Relaxed point defects in Sc2Ti3O9 (C2/c)

Each is one defect in a periodic cell, named by the atoms that it adds and removes. Nearby atoms may have rearranged, and its site needn't be the most stable one. Unless it was free, the lattice is the bulk crystal's, which may come from another functional.

One interstitial Ti atom (O72Sc16Ti25, charge +3, atomic moments summing to 0.9 μB), loosely relaxed in r2SCAN:
113
Lattice="-6.7225 -2.5204 -7.0915 8.6938 -7.5611 0.16 -1.9713 -10.0815 6.9315" pbc="T T T"
Ti 1.884 -10.108 -6.837
O -1.349 -6.651 -6.514
O 1.463 -11.009 -5.21
O -3.453 -6.636 -4.782
Sc -6.115 -5.09 -4.376
O 0.47 -8.431 -4.325
Sc 2.569 -7.634 -4.242
Ti -2.572 -10.026 -4.137
O -4.378 -9.158 -4.088
Ti -2.58 -4.96 -4.115
O -4.41 -4.145 -4.073
O -0.849 -10.781 -3.711
O -0.853 -5.69 -3.713
Ti 0.954 -10.073 -3.452
O -5.873 -6.891 -3.419
O 2.793 -9.415 -3.247
Ti -4.117 -7.557 -3.067
O -2.322 -8.498 -3.016
O -2.341 -3.41 -3.032
Ti 4.508 -10.187 -2.808
Sc -0.638 -7.496 -2.769
Sc -0.603 -12.58 -2.749
O 1.479 -11.74 -2.651
O 1.481 -6.687 -2.677
O -3.226 -11.016 -2.36
O -3.254 -5.954 -2.315
O 5.345 -8.49 -2.11
O 0.517 -14.235 -1.753
O 0.465 -9.169 -1.75
O 0.514 -4.104 -1.743
O -4.501 -8.467 -1.369
O -4.398 -13.471 -1.297
O 4.193 -11.034 -1.167
O 4.191 -5.956 -1.146
O -0.485 -16.809 -0.868
O -0.526 -11.731 -0.861
Sc -7.074 -10.075 -0.934
Ti -3.681 -10.058 -0.886
O -0.464 -6.662 -0.894
Sc 1.62 -12.578 -0.777
Sc 1.625 -7.491 -0.787
O -0.493 -1.651 -0.843
Ti -3.582 -15.179 -0.66
Ti -3.596 -5.102 -0.659
Sc 1.615 -2.458 -0.729
O -5.329 -10.982 -0.59
O 3.296 -13.528 -0.409
O 3.277 -8.484 -0.396
Ti 5.065 -7.607 -0.423
O -1.822 -14.534 -0.296
O -1.903 -9.327 -0.17
O -1.84 -4.397 -0.232
Ti 0.073 -15.167 -0.09
Ti 0.062 -10.08 -0.062
O 6.844 -6.889 -0.052
Ti 0.058 -4.972 -0.108
O -6.833 -13.259 0.074
O 1.85 -15.846 0.206
O 1.795 -10.787 0.243
O 1.835 -5.716 0.216
O -3.32 -6.68 0.41
Ti -5.153 -12.574 0.511
O -3.178 -11.564 0.521
Sc -1.59 -12.802 0.64
O 5.372 -9.188 0.594
Ti 3.572 -4.975 0.631
Sc -1.616 -17.658 0.717
Ti 3.587 -15.064 0.666
Ti 3.571 -10.03 0.671
Sc -1.521 -7.41 0.673
O 0.505 -18.516 0.805
O 0.482 -13.481 0.788
O 0.502 -8.419 0.794
O 0.505 -3.374 0.818
Sc 7.06 -10.165 0.888
O -4.203 -14.15 1.162
O -4.203 -9.174 1.239
O 4.45 -11.693 1.317
O 4.46 -6.641 1.308
Ti -2.514 -10.091 1.567
O -0.493 -16.036 1.703
O -0.666 -10.949 1.697
O -0.46 -5.95 1.728
O -5.473 -11.682 2.136
O 3.247 -14.207 2.302
O 3.244 -9.165 2.297
O -1.595 -8.536 2.529
O -1.484 -13.446 2.604
Sc 0.61 -12.642 2.66
Sc 0.679 -7.569 2.656
O 7.209 -10.972 2.774
Ti 4.132 -12.586 2.938
O 2.308 -11.694 3.019
O 2.233 -16.688 3.065
Ti 3.897 -17.621 3.194
O -2.868 -10.753 3.34
Ti -0.952 -15.147 3.356
O 5.866 -13.304 3.373
Ti -0.979 -5.081 3.412
O 0.831 -14.395 3.661
Ti -0.821 -10.038 3.727
O 0.883 -9.35 3.715
O 4.414 -11.009 4.033
O 4.34 -16.011 4.121
Ti 2.672 -10.201 4.095
Ti 2.548 -15.131 4.164
Sc -2.585 -12.608 4.209
O -0.502 -6.765 4.234
Sc 6.062 -15.088 4.339
O -0.425 -11.743 4.3
O 3.436 -13.501 4.774
O -1.481 -9.158 5.211
O 1.326 -13.496 6.51

O in place of one Sc atom (O73Sc15Ti24, charge +1), loosely relaxed in r2SCAN:
112
Lattice="-6.7225 -2.5204 -7.0915 8.6938 -7.5611 0.16 -1.9713 -10.0815 6.9315" pbc="T T T"
O 1.503 -11.029 -5.216
O -3.422 -6.653 -4.795
Sc -6.075 -5.116 -4.429
O 0.525 -8.46 -4.302
Ti -2.536 -10.034 -4.093
O -4.38 -9.172 -4.115
Sc 2.605 -7.624 -4.135
Ti -2.581 -4.99 -4.094
O -4.395 -4.144 -4.052
O -0.848 -10.86 -3.808
O -0.867 -5.752 -3.659
Ti 1.024 -10.128 -3.502
Ti 0.949 -5.1 -3.497
O -5.852 -6.906 -3.427
O 2.825 -9.446 -3.232
O -2.261 -8.469 -3.077
Ti -4.1 -7.654 -3.009
O -2.324 -3.426 -3.017
Ti 4.568 -10.153 -2.807
O -7.19 -9.225 -2.8
Sc -0.606 -12.587 -2.713
O 1.503 -11.788 -2.66
O 1.466 -6.674 -2.683
Sc -0.482 -7.574 -2.595
O -3.247 -10.981 -2.337
O -3.305 -5.948 -2.317
O 5.323 -8.437 -2.126
O 0.397 -9.332 -1.822
O 0.511 -14.225 -1.741
O 0.462 -4.181 -1.713
O -4.418 -13.504 -1.332
O -4.431 -8.486 -1.347
O 4.193 -10.986 -1.144
O 4.333 -5.873 -1.137
Sc -7.058 -10.029 -0.9
O -0.469 -16.781 -0.82
Sc 1.59 -12.55 -0.752
O -0.488 -11.758 -0.83
O -0.748 -6.646 -0.817
O -0.518 -1.679 -0.797
Ti -3.571 -10.143 -0.676
Ti -3.654 -5.145 -0.692
Sc 1.611 -2.601 -0.738
Ti -3.567 -15.063 -0.647
O -5.381 -11.003 -0.579
Ti 5.244 -7.454 -0.506
O 3.283 -13.505 -0.41
O 2.964 -7.962 -0.435
O 1.896 -7.254 -0.423
O -1.821 -14.419 -0.238
Ti -8.54 -12.627 -0.206
O -1.862 -9.425 -0.245
O -1.932 -4.239 -0.201
Ti 0.043 -9.997 -0.12
O 6.91 -6.877 -0.087
Ti -0.272 -5.027 -0.079
Ti 0.03 -15.106 -0.014
O -6.815 -13.358 0.055
O 1.975 -6.031 0.121
O 1.859 -15.793 0.221
O 1.849 -10.731 0.201
O -3.302 -11.699 0.426
O 5.183 -9.119 0.445
O -3.336 -6.63 0.438
O -3.191 -16.682 0.47
Ti -5.084 -12.528 0.522
Ti 3.585 -15.08 0.68
Ti 3.591 -10.219 0.748
Ti 3.87 -4.918 0.694
Sc -1.499 -17.692 0.772
O 0.522 -13.472 0.844
Sc -1.579 -12.607 0.751
Sc -1.656 -7.652 0.769
O 0.552 -3.5 0.815
O 0.553 -18.531 0.859
Sc 6.975 -9.969 0.944
O 0.366 -8.473 0.887
O -4.227 -14.21 1.164
O -4.237 -9.151 1.176
O 4.541 -6.638 1.307
O 4.43 -11.692 1.374
O -0.47 -16.034 1.722
O -0.488 -5.959 1.715
O -0.494 -11.012 1.771
O -5.43 -11.683 2.158
O 3.25 -14.213 2.332
O 3.245 -9.167 2.275
O -1.498 -13.466 2.631
Sc 0.615 -12.655 2.742
O -1.524 -8.451 2.67
Sc 0.617 -7.604 2.707
O 7.203 -10.969 2.758
Ti -4.558 -10.013 2.839
O 2.317 -16.709 3.04
O 2.311 -11.683 3.041
Ti 4.146 -12.6 3.127
O -2.848 -10.777 3.284
O 5.873 -13.309 3.418
Ti -0.972 -10.132 3.393
Ti -0.946 -5.047 3.443
O 0.85 -14.427 3.731
O 0.85 -9.399 3.695
O 4.41 -10.988 4.049
O 4.409 -16.032 4.069
Ti 2.565 -15.143 4.055
Ti 2.571 -10.116 4.061
Sc -2.575 -12.584 4.223
O -0.494 -11.753 4.328
Sc 6.126 -15.116 4.401
O 3.466 -13.482 4.795
O -1.442 -9.181 5.238
O 1.382 -13.54 6.533

O in place of one Sc atom (O73Sc15Ti24, charge -1), loosely relaxed in r2SCAN:
112
Lattice="-6.7225 -2.5204 -7.0915 8.6938 -7.5611 0.16 -1.9713 -10.0815 6.9315" pbc="T T T"
O 1.495 -11.05 -5.218
O -3.457 -6.65 -4.79
Sc -6.079 -5.126 -4.419
O 0.513 -8.477 -4.323
Sc 2.58 -7.606 -4.172
Ti -2.526 -9.981 -4.11
Ti -2.574 -5 -4.107
O -4.408 -4.145 -4.055
O -4.36 -9.188 -4.037
O -0.85 -10.838 -3.775
O -0.889 -5.75 -3.66
Ti 1.022 -10.136 -3.526
Ti 0.994 -15.095 -3.395
O -5.857 -6.914 -3.417
Ti 0.937 -5.057 -3.407
O 2.828 -9.427 -3.251
O -2.263 -8.444 -3.032
Ti -4.09 -7.637 -2.971
O -2.32 -3.427 -3.038
Ti 4.557 -10.157 -2.827
O -7.195 -9.232 -2.809
O 1.426 -6.666 -2.766
Sc -0.622 -12.564 -2.71
O 1.508 -11.787 -2.658
Sc -0.46 -7.575 -2.613
O -3.237 -10.999 -2.294
O -3.312 -5.93 -2.296
O 5.375 -8.461 -2.151
O 0.502 -14.22 -1.755
O 0.403 -9.332 -1.843
O 0.471 -4.17 -1.733
O -4.434 -13.502 -1.324
O -4.439 -8.474 -1.323
O 4.222 -10.966 -1.159
O 4.359 -5.877 -1.144
Sc -7.075 -10.032 -0.911
O -0.495 -16.788 -0.831
O -0.486 -11.763 -0.83
O -0.72 -6.683 -0.819
O -0.515 -1.689 -0.825
Sc 1.579 -12.547 -0.745
Ti -3.574 -10.15 -0.664
Ti -3.619 -5.093 -0.666
Sc 1.587 -2.569 -0.741
Ti -3.573 -15.126 -0.648
O -5.399 -10.998 -0.578
O 2.182 -7.251 -0.604
Ti 5.17 -7.524 -0.547
O 3.28 -13.487 -0.407
O -1.832 -14.414 -0.238
O -1.869 -9.435 -0.249
O 3.229 -8.099 -0.178
O -1.865 -4.328 -0.194
Ti 0.071 -9.963 -0.123
O 6.896 -6.891 -0.092
Ti -0.136 -5.152 -0.001
Ti -0.023 -15.151 0.073
O -6.841 -13.341 0.05
O 1.845 -15.799 0.217
O 1.855 -10.725 0.194
O 1.995 -5.997 0.268
O -3.254 -16.684 0.433
O -3.314 -11.702 0.433
O -3.338 -6.618 0.442
Ti -5.112 -12.551 0.497
O 5.287 -9.153 0.486
Ti 3.568 -15.053 0.661
Sc -1.582 -12.6 0.737
Ti 3.559 -10.067 0.736
Ti 3.693 -4.971 0.674
O 0.528 -18.529 0.839
Sc -1.599 -17.715 0.754
O 0.521 -13.479 0.839
Sc -1.677 -7.673 0.769
O 0.553 -3.495 0.817
Sc 7.036 -10.063 0.909
O 0.325 -8.501 0.897
O -4.247 -14.209 1.166
O -4.238 -9.14 1.172
O 4.406 -11.635 1.354
O 4.606 -6.552 1.381
O -0.507 -16.039 1.678
O -0.504 -5.975 1.711
O -0.485 -11.021 1.765
O -5.435 -11.685 2.138
O 3.241 -14.201 2.314
O 3.275 -9.169 2.341
O -1.504 -13.457 2.616
Sc 0.613 -12.66 2.733
O -1.538 -8.441 2.673
Sc 0.638 -7.564 2.653
O 7.204 -10.974 2.769
Ti -4.564 -10.02 2.808
O 2.308 -16.722 3.043
Ti 4.138 -12.565 3.05
O 2.3 -11.681 3.054
O -2.84 -10.762 3.253
O 5.859 -13.301 3.413
Ti -0.943 -10.118 3.364
O 0.848 -14.436 3.713
O 0.854 -9.371 3.676
O 4.406 -16.031 4.043
Ti 2.579 -15.156 4.089
O 4.406 -10.998 4.061
Ti 2.577 -10.111 4.096
Sc -2.587 -12.56 4.194
O -0.491 -11.742 4.315
Sc 6.108 -15.108 4.386
O 3.46 -13.488 4.779
O -1.451 -9.18 5.228
O 1.349 -13.519 6.523
Ti -1.887 -10.082 6.861

O in place of one Sc atom (O73Sc15Ti24, charge -3), loosely relaxed in r2SCAN:
112
Lattice="-6.7225 -2.5204 -7.0915 8.6938 -7.5611 0.16 -1.9713 -10.0815 6.9315" pbc="T T T"
O 1.455 -11.014 -5.217
O -3.441 -6.636 -4.793
Sc -6.117 -5.11 -4.392
O 0.488 -8.443 -4.285
Ti -2.567 -10.014 -4.195
O -4.369 -9.188 -4.09
Sc 2.541 -7.591 -4.128
Ti -2.564 -5.029 -4.138
O -4.412 -4.16 -4.071
O -0.862 -10.812 -3.752
O -0.872 -5.761 -3.646
Ti 0.983 -10.123 -3.517
Ti 0.984 -15.091 -3.39
O -5.874 -6.91 -3.434
Ti 0.934 -5.054 -3.362
O 2.829 -9.464 -3.336
O -2.274 -8.449 -3.053
O -2.325 -3.442 -3.063
Ti -4.043 -7.617 -2.997
Ti 4.569 -10.164 -2.889
O -7.213 -9.225 -2.785
Sc -0.656 -12.551 -2.7
O 1.442 -6.651 -2.658
O 1.48 -11.773 -2.646
Sc -0.486 -7.57 -2.561
O -3.247 -10.988 -2.277
O -3.319 -5.939 -2.305
O 5.491 -8.488 -2.186
O 0.408 -9.319 -1.819
O 0.48 -14.221 -1.741
O 0.447 -4.117 -1.74
O -4.411 -13.471 -1.302
O -4.446 -8.455 -1.345
O 4.24 -10.971 -1.188
O 4.306 -5.886 -1.156
Sc -7.109 -10.034 -0.887
O 3.331 -8.464 -0.925
O -0.527 -16.777 -0.808
O -0.527 -11.759 -0.819
O -0.711 -6.653 -0.789
O -0.541 -1.642 -0.842
Ti -3.573 -15.142 -0.69
Sc 1.553 -12.563 -0.737
Ti -3.583 -10.118 -0.672
Sc 1.557 -2.547 -0.722
O -5.416 -10.976 -0.582
Ti 5.169 -7.555 -0.597
Ti -3.566 -5.047 -0.634
O 3.253 -13.489 -0.423
O -1.883 -9.395 -0.253
O -1.827 -14.4 -0.215
O -1.897 -4.315 -0.234
Ti 0.06 -9.967 -0.1
O 6.882 -6.846 -0.129
O -6.856 -13.313 0.049
Ti 0.066 -5.183 0.047
Ti -0.058 -15.144 0.094
O 1.822 -15.797 0.222
O 1.815 -10.763 0.187
O 1.856 -5.521 0.247
O -3.276 -16.655 0.42
Ti -5.094 -12.565 0.431
O -3.314 -11.667 0.433
O 2.771 -8.195 0.39
O -3.352 -6.615 0.436
Ti 3.523 -9.904 0.484
O 5.349 -9.081 0.53
Ti 3.548 -15.027 0.618
Ti 3.589 -4.991 0.597
Sc -1.662 -17.704 0.78
Sc -1.607 -12.593 0.756
Sc -1.678 -7.627 0.775
O 0.42 -3.368 0.83
O 0.493 -18.509 0.861
O 0.504 -13.474 0.859
Sc 7.045 -10.112 0.898
O 0.278 -8.498 0.917
O -4.239 -14.187 1.177
O -4.259 -9.135 1.155
O 4.403 -11.638 1.311
O 4.587 -6.529 1.338
O -0.521 -16.037 1.717
O -0.501 -5.966 1.736
O -0.494 -11.013 1.771
O -5.419 -11.696 2.123
O 3.235 -14.203 2.298
O 3.349 -9.231 2.439
O -1.511 -13.452 2.635
O -1.56 -8.422 2.691
Sc 0.616 -7.561 2.678
Sc 0.597 -12.652 2.75
O 7.17 -10.962 2.796
Ti -4.571 -10.034 2.77
Ti 4.144 -12.519 2.928
O 2.301 -16.75 3.045
O 2.297 -11.705 3.064
O -2.826 -10.759 3.219
O 5.856 -13.307 3.393
Ti -0.966 -10.1 3.383
O 0.849 -14.438 3.708
O 0.849 -9.374 3.668
O 4.393 -16.041 4.032
Ti 2.608 -10.091 4.038
Ti 2.592 -15.15 4.076
O 4.41 -11.042 4.083
Sc -2.62 -12.547 4.202
O -0.501 -11.727 4.327
Sc 6.069 -15.083 4.4
O 3.47 -13.53 4.782
O -1.464 -9.167 5.236
O 1.354 -13.441 6.495
Ti -1.931 -10.066 6.889

O in place of one Sc atom (O73Sc15Ti24, charge -5), loosely relaxed in r2SCAN:
112
Lattice="-6.7225 -2.5204 -7.0915 8.6938 -7.5611 0.16 -1.9713 -10.0815 6.9315" pbc="T T T"
O 1.537 -10.984 -5.193
O -3.387 -6.625 -4.803
Sc -6.04 -5.115 -4.388
O 0.517 -8.449 -4.257
Sc 2.602 -7.62 -4.163
Ti -2.513 -9.983 -4.111
O -4.344 -9.195 -4.062
Ti -2.577 -5.03 -4.147
O -4.376 -4.082 -4.142
O -0.832 -10.846 -3.75
Ti -7.669 -7.573 -3.633
O -0.853 -5.762 -3.627
Ti 1.033 -10.09 -3.465
O -5.862 -6.949 -3.464
Ti 0.957 -5.098 -3.471
O 2.846 -9.431 -3.245
O -2.212 -8.42 -3.066
Ti -4.027 -7.611 -2.998
O -2.297 -3.432 -3.043
Ti 4.596 -10.192 -2.766
O -7.179 -9.25 -2.791
Sc -0.581 -12.58 -2.688
O 1.519 -6.649 -2.741
O 1.546 -11.793 -2.629
O -3.52 -5.866 -2.461
Sc -0.417 -7.498 -2.372
O -3.215 -10.98 -2.312
O 5.411 -8.466 -2.172
O 0.425 -9.38 -1.789
O 0.432 -4.168 -1.761
O 0.553 -14.247 -1.726
O -4.345 -13.454 -1.335
O -4.356 -8.449 -1.328
O 4.305 -11.03 -1.167
O 4.311 -5.887 -1.164
O -1.712 -6.324 -0.974
Sc -7.078 -10.08 -0.902
O -0.505 -1.644 -0.852
O -0.496 -16.802 -0.829
O -0.459 -11.807 -0.808
Ti -3.521 -15.163 -0.668
Sc 1.677 -12.625 -0.747
Sc 1.564 -2.598 -0.69
O -5.371 -10.993 -0.606
Ti -3.528 -10.13 -0.637
O 0.336 -6.963 -0.56
Ti -3.341 -5.286 -0.61
Ti 4.934 -7.649 -0.492
O 3.374 -13.563 -0.394
O 3.3 -8.48 -0.44
O -1.772 -14.404 -0.254
O -1.817 -9.415 -0.258
Ti 0.145 -10.061 -0.05
Ti -0.067 -5.241 -0.124
O -1.865 -4.179 -0.15
Ti 0.023 -15.153 0.018
O -6.804 -13.323 0.015
O 6.891 -6.888 -0.047
O 1.856 -15.845 0.21
O 1.889 -10.837 0.214
O 1.896 -5.329 0.296
O -3.217 -16.665 0.415
O -3.261 -11.684 0.414
Ti -5.12 -12.577 0.459
Ti 3.612 -9.984 0.599
O 5.409 -9.163 0.573
Ti 3.567 -4.984 0.554
Ti 3.601 -15.075 0.699
Sc -1.572 -12.627 0.745
Sc -1.491 -7.605 0.652
O -3.356 -6.714 0.725
O 0.53 -18.516 0.846
Sc -1.615 -17.714 0.782
O 0.453 -3.352 0.848
O 0.568 -13.508 0.856
Sc 7.135 -10.059 0.961
O 0.411 -8.673 1.047
O -4.188 -14.177 1.164
O -4.273 -9.222 1.153
O 4.466 -11.71 1.331
O 4.483 -6.639 1.306
O -0.491 -16.037 1.687
O -0.507 -5.992 1.733
O -0.479 -11.062 1.774
O -5.409 -11.669 2.097
O 3.169 -14.184 2.326
O 3.298 -9.169 2.29
O -1.484 -13.465 2.615
Sc 0.639 -12.663 2.748
O -1.528 -8.45 2.657
Sc 0.663 -7.586 2.703
O 7.219 -10.966 2.824
Ti -4.566 -10.064 2.825
Ti 4.167 -12.547 2.93
O 2.317 -16.718 3.038
O 2.329 -11.689 3.056
O -2.822 -10.775 3.245
Ti -0.936 -10.099 3.388
O 5.878 -13.281 3.451
O 0.854 -14.422 3.736
O 0.872 -9.393 3.71
O 4.418 -16.018 4.012
O 4.443 -10.985 4.022
Ti 2.596 -15.146 4.093
Ti 2.645 -10.108 4.087
Sc -2.572 -12.577 4.2
O -0.48 -11.755 4.325
Sc 6.114 -15.102 4.363
O 3.499 -13.514 4.781
O -1.458 -9.18 5.207
O 1.412 -13.39 6.477
Ti 6.689 -17.622 7.036

O in place of one Sc atom (O73Sc15Ti24, charge -2, atomic moments summing to 0.9 μB), loosely relaxed in r2SCAN:
112
Lattice="-6.7225 -2.5204 -7.0915 8.6938 -7.5611 0.16 -1.9713 -10.0815 6.9315" pbc="T T T"
O 1.463 -11.001 -5.22
O -3.438 -6.649 -4.804
Sc -6.116 -5.104 -4.399
O 0.491 -8.437 -4.286
Ti -2.571 -10.027 -4.154
O -4.382 -9.198 -4.07
Sc 2.553 -7.596 -4.113
Ti -2.567 -5.036 -4.133
O -4.408 -4.16 -4.079
O -0.853 -10.812 -3.765
O -0.866 -5.761 -3.658
Ti 0.993 -10.116 -3.519
Ti 0.977 -15.089 -3.405
O -5.87 -6.907 -3.438
Ti 0.941 -5.051 -3.367
O 2.835 -9.457 -3.301
O -2.266 -8.448 -3.085
O -2.319 -3.441 -3.062
Ti -4.062 -7.62 -3.015
Ti 4.586 -10.167 -2.883
O -7.212 -9.215 -2.785
Sc -0.644 -12.552 -2.705
O 1.483 -11.768 -2.65
Sc -0.485 -7.561 -2.561
O 1.448 -6.647 -2.646
O -3.238 -10.986 -2.29
O -3.312 -5.942 -2.319
O 5.427 -8.468 -2.171
O 0.411 -9.317 -1.813
O 0.489 -14.214 -1.736
O 0.446 -4.115 -1.736
O -4.401 -13.476 -1.314
O -4.431 -8.455 -1.345
O 4.231 -10.979 -1.186
O 4.297 -5.899 -1.168
Sc -7.096 -10.029 -0.888
O 3.201 -8.479 -0.853
O -0.506 -16.768 -0.807
O -0.521 -11.757 -0.82
O -0.728 -6.646 -0.79
O -0.544 -1.621 -0.837
Ti -3.565 -15.155 -0.666
Sc 1.565 -12.561 -0.747
Ti -3.588 -10.115 -0.676
Ti -3.557 -5.058 -0.659
Sc 1.557 -2.554 -0.728
O -5.4 -10.981 -0.588
Ti 5.262 -7.482 -0.573
O 3.267 -13.488 -0.424
O -1.878 -9.397 -0.254
O -1.821 -14.415 -0.211
Ti -8.595 -12.593 -0.183
O -1.905 -4.299 -0.232
Ti 0.031 -9.977 -0.107
O 6.894 -6.809 -0.104
O -6.842 -13.318 0.049
Ti 0.041 -5.172 0.04
Ti -0.025 -15.13 0.08
O 1.838 -15.788 0.217
O 1.826 -10.755 0.195
O 1.837 -5.535 0.239
O 2.571 -8.19 0.265
O -3.278 -16.7 0.413
O -3.306 -11.672 0.43
O -3.349 -6.604 0.439
Ti -5.069 -12.558 0.452
O 5.303 -9.086 0.468
Ti 3.562 -15.027 0.625
Ti 3.539 -10.008 0.554
Ti 3.56 -5.005 0.582
Sc -1.6 -17.644 0.797
Sc -1.6 -12.606 0.758
Sc -1.679 -7.624 0.773
O 0.414 -3.365 0.824
O 0.521 -18.506 0.87
O 0.514 -13.464 0.855
Sc 7.036 -10.096 0.891
O 0.292 -8.495 0.913
O -4.232 -14.199 1.168
O -4.249 -9.136 1.159
O 4.379 -11.627 1.312
O 4.463 -6.656 1.264
O -0.492 -16.024 1.729
O -0.508 -5.965 1.742
O -0.497 -11.01 1.774
O -5.411 -11.698 2.126
O 3.241 -14.202 2.305
O 3.356 -9.226 2.391
O -1.507 -13.448 2.635
O -1.551 -8.425 2.69
Sc 0.603 -7.563 2.695
Sc 0.596 -12.648 2.75
O 7.166 -10.957 2.789
Ti -4.57 -10.025 2.783
O 2.307 -16.733 3.03
Ti 4.14 -12.533 2.969
O 2.301 -11.702 3.069
O -2.835 -10.755 3.239
O 5.854 -13.302 3.401
Ti -0.969 -10.106 3.393
O 0.852 -14.433 3.717
O 0.855 -9.381 3.67
O 4.399 -16.041 4.046
Ti 2.59 -15.145 4.068
O 4.412 -11.029 4.071
Ti 2.6 -10.1 4.059
Sc -2.611 -12.551 4.208
O -0.496 -11.727 4.33
Sc 6.084 -15.086 4.408
O 3.473 -13.518 4.78
O -1.46 -9.16 5.242
O 1.355 -13.453 6.495

O in place of one Sc atom (O73Sc15Ti24, charge -4, atomic moments summing to 0.9 μB), loosely relaxed in r2SCAN:
112
Lattice="-6.7225 -2.5204 -7.0915 8.6938 -7.5611 0.16 -1.9713 -10.0815 6.9315" pbc="T T T"
O 1.544 -10.998 -5.191
O -3.403 -6.627 -4.786
Sc -6.037 -5.122 -4.387
O 0.52 -8.454 -4.267
Sc 2.606 -7.624 -4.163
Ti -2.513 -10.003 -4.115
Ti -2.567 -5.027 -4.149
O -4.372 -4.11 -4.104
O -4.348 -9.193 -4.042
O -0.83 -10.848 -3.757
O -0.837 -5.762 -3.662
Ti 1.048 -10.108 -3.47
Ti 0.972 -5.097 -3.484
O -5.852 -6.936 -3.442
O 2.854 -9.439 -3.247
O -2.212 -8.431 -3.077
Ti -4.035 -7.619 -2.997
O -2.291 -3.436 -3.039
Ti 4.603 -10.191 -2.762
O -7.183 -9.246 -2.792
Sc -0.588 -12.581 -2.692
O 1.515 -6.653 -2.729
O 1.547 -11.794 -2.632
Sc -0.414 -7.535 -2.474
O -3.45 -5.886 -2.386
O -3.214 -10.986 -2.309
O 5.415 -8.476 -2.165
O 0.43 -9.372 -1.799
O 0.541 -14.247 -1.728
O 0.449 -4.161 -1.746
O -4.366 -13.47 -1.332
O -4.358 -8.451 -1.323
O 4.313 -11.04 -1.153
O 4.299 -5.89 -1.159
O -1.56 -6.367 -1.042
Sc -7.075 -10.074 -0.903
O -0.498 -16.799 -0.83
O -0.463 -11.8 -0.814
O -0.501 -1.646 -0.847
Ti -3.536 -15.176 -0.658
Sc 1.66 -12.625 -0.747
Sc 1.583 -2.534 -0.707
O -5.369 -10.986 -0.598
Ti -3.526 -10.13 -0.641
O 0.235 -6.949 -0.561
Ti -3.389 -5.224 -0.595
Ti 4.927 -7.649 -0.498
O 3.359 -13.546 -0.384
O 3.289 -8.48 -0.447
O -1.813 -9.412 -0.252
O -1.784 -14.414 -0.246
Ti 0.144 -10.053 -0.058
Ti -0.04 -5.134 -0.095
O -1.858 -4.198 -0.129
Ti 0.009 -15.145 0.007
O -6.806 -13.307 0.033
O 6.886 -6.89 -0.04
O 1.863 -15.836 0.208
O 1.884 -10.836 0.209
O 1.878 -5.42 0.32
O -3.233 -16.676 0.423
O -3.263 -11.685 0.415
Ti -5.115 -12.563 0.465
Ti 3.595 -9.977 0.605
O 5.397 -9.166 0.575
O -3.334 -6.683 0.649
Ti 3.554 -5 0.568
Ti 3.589 -15.08 0.684
Sc -1.572 -12.627 0.743
Sc -1.516 -7.612 0.674
O 0.53 -18.513 0.845
Sc -1.614 -17.708 0.778
O 0.468 -3.372 0.832
O 0.558 -13.506 0.852
Sc 7.124 -10.035 0.966
O 0.431 -8.654 1.031
O -4.197 -14.185 1.167
O -4.257 -9.205 1.162
O 4.461 -11.71 1.326
O 4.47 -6.644 1.306
O -0.48 -16.039 1.691
O -0.507 -5.981 1.734
O -0.479 -11.055 1.768
O -5.406 -11.676 2.11
O 3.203 -14.196 2.323
O 3.288 -9.166 2.293
O -1.483 -13.46 2.618
Sc 0.636 -12.665 2.742
O -1.525 -8.443 2.651
Sc 0.664 -7.586 2.706
O 7.228 -10.965 2.817
Ti -4.565 -10.056 2.823
Ti 4.159 -12.542 2.938
O 2.321 -16.725 3.04
O 2.327 -11.692 3.054
O -2.819 -10.771 3.245
O 5.877 -13.281 3.444
Ti -0.939 -10.102 3.375
Ti -0.952 -5.056 3.454
O 0.862 -14.427 3.724
O 0.868 -9.392 3.711
O 4.416 -16.025 4.029
O 4.436 -10.985 4.024
Ti 2.601 -15.151 4.098
Ti 2.63 -10.115 4.097
Sc -2.569 -12.571 4.197
O -0.475 -11.748 4.318
Sc 6.111 -15.101 4.363
O 3.49 -13.516 4.787
O -1.46 -9.174 5.207
O 1.387 -13.418 6.491
Ti 6.683 -17.605 7.025
